Relaxed point defects in Ni3Cu (Pm-3m)

Each is one defect in a periodic cell, named by the atoms that it adds and removes. Nearby atoms may have rearranged, and its site needn't be the most stable one. Unless it was free, the lattice is the bulk crystal's, which may come from another functional.

One Ni vacancy (Cu16Ni47, net moment 29.4 μB), relaxed in r2SCAN:
63
Lattice="-6.9944 -6.9944 0 0 6.9944 6.9944 -6.9944 0 -6.9944" pbc="T T T"
Ni -12.226 -3.506 -5.246
Ni -6.994 -1.731 -5.246
Ni -12.226 -5.246 -3.506
Cu -10.483 -3.495 -3.495
Cu -6.994 -3.496 -3.496
Ni -8.734 -1.74 -3.496
Ni -5.255 -1.74 -3.496
Cu -6.994 0.044 -3.541
Ni -8.734 -0.001 -1.758
Ni -5.255 -0.001 -1.758
Ni -6.994 1.749 -1.766
Ni -5.255 3.498 -1.758
Ni -6.994 -5.246 -1.731
Ni -8.734 -3.496 -1.74
Ni -5.255 -3.496 -1.74
Ni -10.492 -1.749 -1.749
Ni -6.994 -1.749 -1.749
Ni -3.497 -1.749 -1.749
Ni -1.74 -0.001 -1.74
Ni -3.497 1.749 -1.749
Cu -6.994 -3.541 0.044
Ni -8.734 -1.758 -0.001
Ni -5.255 -1.758 -0.001
Ni -1.74 -1.74 -0.001
Cu -10.483 -0.002 -0.002
Cu -6.994 -0.001 -0.001
Cu -3.506 -0.002 -0.002
Cu 0 0.044 0.044
Ni -12.226 1.749 0.009
Ni -8.735 1.749 -0.003
Ni -5.253 1.749 -0.003
Ni -1.763 1.749 0.009
Cu -10.483 3.499 -0.002
Cu -6.994 3.499 -0.001
Cu -3.506 3.499 -0.002
Ni -5.255 5.255 -0.001
Ni -6.994 -1.766 1.749
Ni -3.497 -1.749 1.749
Ni -12.226 0.009 1.749
Ni -8.735 -0.003 1.749
Ni -5.253 -0.003 1.749
Ni -1.763 0.009 1.749
Ni -10.486 1.749 1.749
Ni -6.994 1.749 1.749
Ni -3.503 1.749 1.749
Ni -8.735 3.5 1.749
Ni -5.253 3.5 1.749
Ni -1.763 3.489 1.749
Ni -3.497 5.246 1.749
Ni -5.255 -1.758 3.498
Cu -10.483 -0.002 3.499
Cu -6.994 -0.001 3.499
Cu -3.506 -0.002 3.499
Ni -8.735 1.749 3.5
Ni -5.253 1.749 3.5
Ni -1.763 1.749 3.489
Cu -3.506 3.499 3.499
Cu 0 3.454 3.454
Ni -1.74 5.237 3.498
Ni -3.497 1.749 5.246
Ni -1.74 3.498 5.237
Ni 0 5.246 5.246
Ni -5.255 -0.001 5.255

One Cu vacancy (Cu15Ni48, net moment 30.2 μB), relaxed in r2SCAN:
63
Lattice="-6.9944 -6.9944 0 0 6.9944 6.9944 -6.9944 0 -6.9944" pbc="T T T"
Ni -6.994 -1.72 -5.274
Ni -5.274 0 -5.274
Ni -10.497 -5.249 -5.249
Ni -8.74 -3.491 -5.249
Ni -8.74 -5.249 -3.491
Cu -10.492 -3.497 -3.497
Cu -6.994 -3.497 -3.497
Ni -8.74 -1.746 -3.503
Ni -5.249 -1.746 -3.503
Cu -6.994 0 -3.503
Cu -3.497 0 -3.497
Ni -5.249 1.746 -3.503
Ni -6.994 -5.274 -1.72
Ni -8.74 -3.503 -1.746
Ni -5.249 -3.503 -1.746
Ni -10.497 -1.746 -1.746
Ni -6.994 -1.749 -1.749
Ni -3.491 -1.746 -1.746
Ni -8.743 0 -1.749
Ni -5.246 0 -1.749
Ni -1.72 0 -1.72
Ni -6.994 1.749 -1.749
Ni -3.491 1.746 -1.746
Ni -5.249 3.503 -1.746
Ni -5.274 -5.274 0
Cu -6.994 -3.503 0
Cu -3.497 -3.497 0
Ni -8.743 -1.749 0
Ni -5.246 -1.749 0
Ni -1.72 -1.72 0
Cu -10.497 0 0
Cu -6.994 0 0
Cu -3.492 0 0
Ni -8.743 1.749 0
Ni -5.246 1.749 0
Ni -1.72 1.72 0
Cu -6.994 3.503 0
Cu -3.497 3.497 0
Ni -5.274 5.274 0
Ni -5.249 -3.503 1.746
Ni -6.994 -1.749 1.749
Ni -3.491 -1.746 1.746
Ni -8.743 0 1.749
Ni -5.246 0 1.749
Ni -1.72 0 1.72
Ni -6.994 1.749 1.749
Ni -3.491 1.746 1.746
Ni 0 1.72 1.72
Ni -5.249 3.503 1.746
Ni -1.746 3.491 1.746
Ni -3.503 5.249 1.746
Ni -5.249 -1.746 3.503
Cu -6.994 0 3.503
Cu -3.497 0 3.497
Ni -5.249 1.746 3.503
Ni -1.746 1.746 3.491
Cu -3.497 3.497 3.497
Cu 0 3.497 3.497
Ni -1.746 5.249 3.503
Ni -3.503 1.746 5.249
Ni -1.746 3.503 5.249
Ni -5.274 0 5.274
Ni 0 5.274 5.274
